Relaxed crystal structures

MgFe2O4 (Imma), relaxed in HSE06:
{"group": "Imma", "cell": {"a": 5.913, "b": 5.917, "c": 8.348}, "sites": [["Mg", "4a", 0, 0, 0], ["Fe", "4c", 0.25, 0.25, 0.25], ["Fe", "4e", 0, 0.25, 0.6192], ["O", "8h", 0, 0.0133, 0.2489], ["O", "8i", 0.2416, 0.25, 0.0121]]}

MgFe2O4 (Fd-3m), relaxed in HSE06:
{"group": "Fd-3m", "origin": 2, "cell": {"a": 8.449}, "sites": [["Mg", "8a", 0.125, 0.125, 0.125], ["Fe", "16d", 0.5, 0.5, 0.5], ["O", "32e", 0.26, 0.26, 0.26]]}

MgGa2O4 (Imma), relaxed in HSE06:
{"group": "Imma", "cell": {"a": 5.814, "b": 5.898, "c": 8.241}, "sites": [["Mg", "4c", 0.25, 0.25, 0.25], ["Ga", "4a", 0, 0, 0], ["Ga", "4e", 0, 0.25, 0.6347], ["O", "8h", 0, 0.0088, 0.2374], ["O", "8i", 0.2358, 0.25, 0.0002]]}
